Relaxed structures from a DFT study of interstitial W at the 90° Shockley partial in Si (Fd-3m)

They can include metastable forms and reference structures, such as a clean host or a free molecule. Learned potentials proposed many of the starting structures, and made any amorphous part.

The defect in the dipole's cell (Si576W, charge +1, net moment 1 μB), relaxed in r2SCAN:
577
Lattice="18.8602 -18.9094 0.0129 21.0645 18.9094 -0.0214 0 0 15.3992" pbc="T T T"
Si 19.642 -16.152 0.017
Si 21.83 -15.349 0.019
Si 21.739 -12.992 0.014
Si 17.298 -12.199 0.019
Si 23.924 -12.162 0.012
Si 10.545 -9.831 0.024
Si 17.263 -9.835 0.012
Si 23.899 -9.821 0.009
Si 19.489 -9.052 0.012
Si 19.518 -6.692 0.012
Si 26.126 -6.701 0
Si 8.258 -5.876 0.008
Si 15.073 -5.893 0.006
Si 21.746 -5.904 0.008
Si 28.339 -5.935 0.023
Si 28.381 -3.589 0.029
Si 15.169 -3.527 0.005
Si 21.85 -3.545 0.009
Si 3.68 -2.758 0.02
Si 17.443 -2.755 0.005
Si 24.085 -2.757 0
Si 17.739 -0.406 0.013
Si 1.083 0.395 0.029
Si 19.978 0.397 -0.005
Si 20.258 2.746 0.005
Si 7.34 2.791 0.001
Si 13.745 2.895 0.016
Si 29.34 3.372 -0.001
Si 22.508 3.542 0.003
Si 36.232 3.543 0
Si 15.954 3.605 0.007
Si 16.015 5.941 0.009
Si 22.614 5.9 0.006
Si 18.226 6.71 0.003
Si 24.858 6.678 0.01
Si 24.893 9.044 0.005
Si 11.643 9.062 -0.009
Si 18.248 9.056 0.005
Si 13.849 9.825 0.025
Si 20.456 9.848 -0.001
Si 27.127 9.831 0.019
Si 20.422 12.204 -0.004
Si 27.103 12.208 0.003
Si 16.02 12.94 -0.01
Si 22.63 12.994 -0.005
Si 22.537 15.353 -0.008
Si 18.104 16.131 -0.011
Si 3.349 -0.399 0.081
Si 7.63 0.429 0.071
Si 13.826 12.158 0.058
Si 30.589 -2.843 0.162
Si 13.349 0.613 0.263
Si 31.131 -0.591 0.67
Si 11.136 0.618 1.254
Si 33.335 -0.595 1.666
Si 11.721 -3.418 1.806
Si 10.579 2.868 1.76
Si 16.326 -16.151 1.94
Si 18.526 -15.347 1.943
Si 18.426 -12.991 1.94
Si 25.025 -12.96 1.923
Si 20.632 -12.199 1.937
Si 13.886 -9.85 1.933
Si 20.597 -9.844 1.934
Si 27.187 -9.82 1.907
Si 16.135 -9.064 1.941
Si 29.405 -9.096 1.926
Si 9.431 -9.012 1.943
Si 22.805 -9.046 1.935
Si 29.401 -6.776 1.933
Si 16.164 -6.685 1.942
Si 22.83 -6.697 1.933
Si 9.435 -6.615 1.931
Si 18.413 -5.909 1.938
Si 25.045 -5.918 1.926
Si 11.69 -5.816 1.87
Si 25.129 -3.568 1.928
Si 4.834 -3.533 1.949
Si 18.516 -3.544 1.941
Si 33.748 -2.889 1.927
Si 20.768 -2.754 1.93
Si 14.058 -2.698 1.909
Si 27.576 -0.452 1.884
Si 21.044 -0.402 1.913
Si 23.316 0.386 1.863
Si 37.711 0.399 1.913
Si 23.614 2.735 1.915
Si 4.076 2.76 1.934
Si 16.967 2.756 1.937
Si 32.72 3.293 1.907
Si 19.194 3.546 1.933
Si 25.905 3.485 1.908
Si 6.227 3.608 1.905
Si 12.713 3.73 1.921
Si 32.773 5.85 1.91
Si 19.295 5.9 1.929
Si 25.985 5.853 1.919
Si 12.735 6.037 1.931
Si 14.95 6.739 1.935
Si 21.519 6.697 1.928
Si 8.343 6.767 1.862
Si 28.283 9.041 1.937
Si 14.954 9.066 1.945
Si 21.554 9.056 1.927
Si 17.153 9.847 1.929
Si 23.779 9.846 1.926
Si 17.117 12.189 1.927
Si 23.755 12.211 1.924
Si 19.309 12.987 1.922
Si 25.978 13.01 1.928
Si 19.212 15.338 1.914
Si 21.397 16.141 1.915
Si 21.083 18.5 1.925
Si 13.95 -12.249 1.953
Si 31.592 -6.008 2.019
Si 27.344 -2.807 1.958
Si 7.057 -2.704 1.957
Si 14.53 -0.371 2.01
Si 4.479 0.414 2.001
Si 16.748 0.402 1.961
Si 30.444 2.529 1.953
W 30.489 5.015 1.968
Si 28.229 6.65 1.999
Si 31.575 -3.682 2.088
Si 6.792 -0.337 2.107
Si 29.762 0.282 2.363
Si 11.234 -0.339 3.462
Si 34.258 0.337 3.677
Si 9.469 3.683 3.695
Si 26.089 -9.073 3.84
Si 12.793 -6.624 3.826
Si 24.073 -2.761 3.849
Si 10.66 -2.645 3.755
Si 24.292 -0.404 3.826
Si 36.569 -0.419 3.784
Si 1.104 0.403 3.845
Si 26.511 0.372 3.782
Si 33.985 2.707 3.827
Si 13.686 2.784 3.828
Si 22.523 3.538 3.843
Si 36.214 3.525 3.835
Si 22.626 5.901 3.846
Si 9.45 6.008 3.764
Si 24.873 6.683 3.839
Si 24.911 9.059 3.843
Si 20.413 12.193 3.848
Si 27.147 12.255 3.847
Si 22.62 12.984 3.846
Si 22.519 15.341 3.841
Si 18.109 16.143 3.838
Si 19.648 -16.148 3.868
Si 21.833 -15.343 3.87
Si 15.082 -13.021 3.883
Si 21.735 -12.993 3.863
Si 17.3 -12.211 3.865
Si 23.927 -12.196 3.858
Si 23.89 -9.853 3.856
Si 10.54 -9.84 3.857
Si 17.264 -9.848 3.862
Si 19.489 -9.06 3.859
Si 12.776 -9.023 3.853
Si 19.521 -6.7 3.858
Si 26.091 -6.746 3.851
Si 28.306 -6.045 3.855
Si 15.056 -5.867 3.865
Si 21.745 -5.906 3.856
Si 8.321 -5.796 3.867
Si 28.326 -3.738 3.867
Si 21.846 -3.55 3.852
Si 34.817 -3.611 3.876
Si 15.128 -3.49 3.87
Si 8.31 -3.382 3.856
Si 3.655 -2.767 3.865
Si 17.421 -2.742 3.867
Si 3.336 -0.406 3.87
Si 17.723 -0.393 3.922
Si 13.431 0.427 3.901
Si 19.995 0.395 3.872
Si 20.272 2.746 3.854
Si 27 2.708 3.851
Si 7.295 2.893 3.856
Si 15.903 3.554 3.857
Si 15.992 5.906 3.859
Si 18.208 6.688 3.853
Si 31.59 6.679 3.896
Si 11.643 6.773 3.852
Si 18.237 9.038 3.85
Si 11.638 9.092 3.859
Si 13.856 9.817 3.877
Si 20.445 9.837 3.852
Si 27.149 9.861 3.852
Si 13.841 12.14 3.908
Si 16.019 12.955 3.86
Si 30.464 -2.883 4.028
Si 29.339 3.454 3.962
Si 29.319 5.883 3.996
Si 7.704 0.603 4.124
Si 29.897 -0.642 4.566
Si 9.907 0.608 5.124
Si 27.68 -0.622 5.531
Si 10.446 2.852 5.628
Si 11.71 -3.43 5.74
Si 33.418 -0.434 5.71
Si 37.699 0.391 5.704
Si 8.357 6.747 5.714
Si 21.105 18.508 5.742
Si 16.302 -16.16 5.787
Si 18.509 -15.359 5.791
Si 18.418 -13 5.794
Si 25.023 -12.945 5.796
Si 13.942 -12.203 5.791
Si 20.625 -12.209 5.79
Si 20.587 -9.854 5.787
Si 13.915 -9.828 5.773
Si 27.194 -9.83 5.76
Si 22.795 -9.062 5.78
Si 29.399 -9.068 5.795
Si 9.43 -9.037 5.795
Si 16.151 -9.046 5.783
Si 16.18 -6.679 5.779
Si 22.814 -6.717 5.782
Si 29.397 -6.746 5.803
Si 9.433 -6.637 5.788
Si 31.602 -6.007 5.844
Si 18.425 -5.906 5.782
Si 25.025 -5.948 5.776
Si 11.681 -5.828 5.766
Si 4.819 -3.551 5.78
Si 25.082 -3.614 5.779
Si 18.531 -3.547 5.78
Si 27.29 -2.905 5.771
Si 20.78 -2.753 5.78
Si 33.706 -2.798 5.781
Si 7.027 -2.706 5.772
Si 14.018 -2.694 5.819
Si 21.061 -0.404 5.79
Si 4.318 0.407 5.822
Si 16.589 0.408 5.845
Si 23.299 0.399 5.773
Si 16.955 2.75 5.784
Si 23.604 2.747 5.774
Si 4.08 2.772 5.782
Si 19.19 3.538 5.776
Si 25.883 3.516 5.771
Si 32.866 3.505 5.782
Si 6.236 3.629 5.8
Si 12.659 3.584 5.754
Si 12.703 5.929 5.762
Si 19.295 5.897 5.776
Si 25.947 5.88 5.78
Si 32.791 5.871 5.777
Si 14.915 6.696 5.784
Si 21.523 6.687 5.773
Si 14.936 9.035 5.799
Si 21.555 9.047 5.773
Si 28.259 9.066 5.788
Si 17.144 9.816 5.776
Si 23.781 9.833 5.771
Si 17.12 12.157 5.771
Si 23.751 12.198 5.768
Si 19.305 12.986 5.771
Si 25.971 12.993 5.771
Si 19.216 15.342 5.765
Si 21.404 16.144 5.766
Si 31.582 -3.685 5.9
Si 6.526 -0.372 5.884
Si 14.266 -0.332 5.947
Si 30.648 2.684 5.862
Si 28.186 6.68 5.885
Si 31.237 0.372 6.175
Si 9.814 -0.372 7.309
Si 26.769 0.325 7.544
Si 10.408 -2.679 7.597
Si 24.447 -0.414 7.641
Si 34.52 0.367 7.599
Si 9.465 3.676 7.588
Si 9.442 5.998 7.641
Si 19.643 -16.151 7.717
Si 21.83 -15.348 7.718
Si 15.075 -12.998 7.719
Si 21.74 -12.992 7.714
Si 17.295 -12.201 7.718
Si 23.924 -12.162 7.712
Si 10.552 -9.862 7.717
Si 17.263 -9.836 7.713
Si 23.899 -9.821 7.708
Si 19.488 -9.052 7.712
Si 12.787 -9.049 7.7
Si 26.106 -9.04 7.686
Si 12.815 -6.664 7.676
Si 19.519 -6.692 7.712
Si 26.127 -6.7 7.7
Si 8.258 -5.879 7.713
Si 15.071 -5.894 7.706
Si 21.746 -5.903 7.708
Si 28.339 -5.934 7.722
Si 28.384 -3.589 7.73
Si 34.809 -3.636 7.683
Si 8.185 -3.506 7.7
Si 15.168 -3.528 7.705
Si 21.85 -3.545 7.709
Si 3.68 -2.758 7.72
Si 17.442 -2.756 7.705
Si 24.085 -2.757 7.701
Si 17.738 -0.406 7.713
Si 36.728 -0.415 7.662
Si 1.083 0.395 7.729
Si 19.977 0.397 7.695
Si 20.262 2.746 7.703
Si 27.026 2.686 7.661
Si 34.022 2.702 7.709
Si 7.34 2.791 7.701
Si 13.745 2.895 7.716
Si 29.333 3.421 7.727
Si 22.515 3.54 7.702
Si 36.229 3.548 7.703
Si 15.954 3.606 7.707
Si 29.377 5.815 7.745
Si 16.015 5.941 7.709
Si 22.612 5.899 7.705
Si 31.616 6.646 7.7
Si 11.646 6.739 7.683
Si 18.226 6.71 7.702
Si 24.854 6.677 7.714
Si 24.891 9.044 7.702
Si 11.643 9.061 7.691
Si 18.248 9.056 7.704
Si 13.849 9.823 7.725
Si 20.456 9.848 7.698
Si 27.125 9.83 7.721
Si 20.422 12.203 7.696
Si 27.103 12.207 7.703
Si 16.021 12.938 7.688
Si 22.63 12.993 7.695
Si 22.537 15.352 7.692
Si 18.105 16.13 7.689
Si 3.349 -0.399 7.781
Si 7.63 0.429 7.772
Si 13.827 12.155 7.758
Si 30.597 -2.855 7.854
Si 13.349 0.613 7.963
Si 31.139 -0.611 8.359
Si 11.136 0.617 8.954
Si 33.342 -0.609 9.359
Si 11.72 -3.422 9.506
Si 10.579 2.868 9.46
Si 16.329 -16.149 9.638
Si 18.528 -15.346 9.642
Si 18.425 -12.989 9.639
Si 25.024 -12.96 9.623
Si 13.9 -12.254 9.64
Si 20.632 -12.198 9.637
Si 13.895 -9.862 9.631
Si 20.598 -9.842 9.633
Si 27.186 -9.821 9.607
Si 16.134 -9.061 9.64
Si 29.404 -9.097 9.626
Si 9.433 -9.04 9.644
Si 22.806 -9.043 9.634
Si 29.4 -6.778 9.633
Si 16.167 -6.685 9.642
Si 22.834 -6.693 9.632
Si 9.436 -6.635 9.631
Si 18.414 -5.907 9.638
Si 25.049 -5.912 9.626
Si 11.688 -5.821 9.57
Si 25.139 -3.561 9.627
Si 4.834 -3.534 9.649
Si 18.517 -3.543 9.64
Si 33.749 -2.899 9.626
Si 20.768 -2.753 9.63
Si 14.057 -2.7 9.608
Si 21.044 -0.402 9.613
Si 27.611 -0.434 9.585
Si 23.315 0.386 9.564
Si 37.71 0.4 9.613
Si 23.621 2.735 9.616
Si 4.076 2.76 9.633
Si 16.968 2.756 9.636
Si 32.735 3.383 9.621
Si 19.196 3.545 9.631
Si 25.915 3.485 9.611
Si 6.227 3.608 9.605
Si 12.713 3.73 9.621
Si 32.727 5.798 9.621
Si 19.295 5.9 9.629
Si 25.989 5.861 9.622
Si 12.735 6.037 9.631
Si 14.95 6.739 9.635
Si 21.518 6.696 9.629
Si 8.342 6.766 9.562
Si 28.271 9.027 9.64
Si 14.953 9.067 9.647
Si 21.555 9.056 9.626
Si 17.153 9.846 9.629
Si 23.779 9.845 9.626
Si 17.118 12.188 9.626
Si 23.755 12.21 9.623
Si 19.309 12.986 9.622
Si 25.977 13.008 9.628
Si 19.212 15.336 9.614
Si 21.397 16.141 9.615
Si 21.082 18.5 9.625
Si 31.592 -6.012 9.72
Si 27.356 -2.791 9.657
Si 7.056 -2.704 9.657
Si 14.53 -0.372 9.709
Si 4.479 0.414 9.7
Si 16.748 0.402 9.661
Si 30.388 2.637 9.715
Si 28.249 6.627 9.673
Si 31.574 -3.688 9.787
Si 6.792 -0.338 9.807
Si 29.809 0.333 10.02
Si 11.234 -0.34 11.162
Si 34.254 0.33 11.375
Si 9.469 3.684 11.395
Si 26.089 -9.072 11.539
Si 12.778 -9.028 11.546
Si 26.092 -6.745 11.55
Si 12.793 -6.629 11.525
Si 24.073 -2.763 11.547
Si 10.659 -2.647 11.454
Si 24.292 -0.409 11.523
Si 36.567 -0.421 11.482
Si 1.103 0.403 11.545
Si 26.51 0.363 11.475
Si 33.996 2.697 11.511
Si 13.686 2.783 11.527
Si 22.524 3.537 11.543
Si 36.216 3.53 11.531
Si 22.625 5.901 11.547
Si 9.451 6.008 11.464
Si 24.871 6.682 11.54
Si 24.91 9.058 11.546
Si 20.413 12.193 11.548
Si 27.147 12.253 11.548
Si 22.62 12.983 11.546
Si 22.519 15.34 11.54
Si 18.108 16.142 11.537
Si 19.649 -16.148 11.567
Si 21.834 -15.343 11.57
Si 15.069 -13.013 11.557
Si 21.734 -12.993 11.562
Si 17.291 -12.213 11.561
Si 23.926 -12.195 11.558
Si 10.551 -9.87 11.565
Si 23.89 -9.853 11.555
Si 17.263 -9.849 11.559
Si 19.488 -9.061 11.558
Si 19.521 -6.701 11.557
Si 28.306 -6.044 11.554
Si 15.055 -5.868 11.564
Si 21.745 -5.907 11.555
Si 8.322 -5.8 11.563
Si 28.329 -3.737 11.563
Si 21.847 -3.552 11.551
Si 34.818 -3.616 11.576
Si 15.127 -3.491 11.57
Si 8.31 -3.385 11.553
Si 3.655 -2.767 11.564
Si 17.421 -2.742 11.566
Si 3.335 -0.407 11.57
Si 17.723 -0.393 11.621
Si 13.431 0.426 11.601
Si 19.994 0.395 11.572
Si 20.272 2.747 11.554
Si 26.986 2.69 11.571
Si 7.295 2.893 11.556
Si 15.903 3.554 11.556
Si 29.369 5.807 11.619
Si 15.993 5.906 11.559
Si 31.613 6.635 11.556
Si 18.208 6.688 11.553
Si 11.643 6.773 11.552
Si 18.237 9.038 11.55
Si 11.638 9.092 11.559
Si 13.855 9.819 11.579
Si 20.445 9.837 11.552
Si 27.148 9.86 11.554
Si 13.839 12.142 11.611
Si 16.019 12.952 11.56
Si 30.463 -2.876 11.722
Si 29.324 3.41 11.664
Si 7.704 0.603 11.823
Si 29.907 -0.626 12.227
Si 9.908 0.608 12.823
Si 27.694 -0.62 13.22
Si 10.446 2.852 13.327
Si 11.71 -3.431 13.439
Si 33.419 -0.441 13.41
Si 37.696 0.39 13.403
Si 8.357 6.747 13.414
Si 21.103 18.507 13.442
Si 16.304 -16.16 13.48
Si 18.51 -15.359 13.491
Si 18.414 -13 13.489
Si 25.023 -12.945 13.496
Si 13.943 -12.206 13.481
Si 20.622 -12.209 13.489
Si 20.587 -9.853 13.486
Si 13.915 -9.83 13.469
Si 27.194 -9.829 13.46
Si 22.795 -9.062 13.48
Si 29.4 -9.066 13.494
Si 9.431 -9.038 13.486
Si 16.15 -9.047 13.481
Si 16.18 -6.68 13.478
Si 22.815 -6.716 13.482
Si 29.397 -6.744 13.502
Si 9.434 -6.637 13.485
Si 31.599 -5.997 13.547
Si 18.425 -5.906 13.481
Si 25.026 -5.947 13.475
Si 11.682 -5.828 13.463
Si 4.819 -3.551 13.48
Si 25.086 -3.612 13.477
Si 18.531 -3.548 13.479
Si 27.295 -2.901 13.467
Si 20.781 -2.754 13.478
Si 33.706 -2.802 13.48
Si 7.027 -2.706 13.47
Si 14.018 -2.694 13.518
Si 21.062 -0.404 13.49
Si 4.318 0.407 13.521
Si 16.589 0.407 13.545
Si 23.3 0.398 13.471
Si 16.954 2.749 13.484
Si 23.598 2.747 13.479
Si 4.08 2.772 13.482
Si 19.189 3.538 13.475
Si 25.873 3.517 13.475
Si 32.868 3.5 13.462
Si 6.236 3.63 13.5
Si 12.659 3.584 13.454
Si 12.703 5.929 13.462
Si 19.295 5.897 13.477
Si 25.952 5.881 13.481
Si 32.794 5.865 13.468
Si 14.915 6.696 13.484
Si 21.523 6.687 13.474
Si 28.2 6.673 13.486
Si 14.936 9.036 13.499
Si 21.555 9.047 13.474
Si 28.261 9.063 13.492
Si 17.144 9.816 13.476
Si 23.781 9.833 13.473
Si 17.12 12.158 13.472
Si 23.751 12.198 13.468
Si 19.305 12.986 13.471
Si 25.971 12.993 13.471
Si 19.216 15.343 13.465
Si 21.403 16.144 13.466
Si 31.575 -3.672 13.601
Si 6.527 -0.372 13.582
Si 14.266 -0.333 13.647
Si 30.656 2.665 13.555
Si 31.236 0.36 13.867
Si 9.814 -0.371 15.009
Si 26.774 0.326 15.233
Si 10.409 -2.678 15.296
Si 24.45 -0.414 15.339
Si 34.516 0.368 15.3
Si 9.465 3.676 15.287
Si 9.442 5.998 15.341
Si 15.079 -13.005 15.402
Si 12.787 -9.044 15.395
Si 26.106 -9.04 15.385
Si 12.817 -6.659 15.375
Si 34.807 -3.634 15.385
Si 8.185 -3.504 15.397
Si 36.725 -0.413 15.362
Si 27.017 2.69 15.369
Si 34.021 2.71 15.384
Si 29.357 5.834 15.368
Si 11.646 6.74 15.382
Si 31.629 6.693 15.365
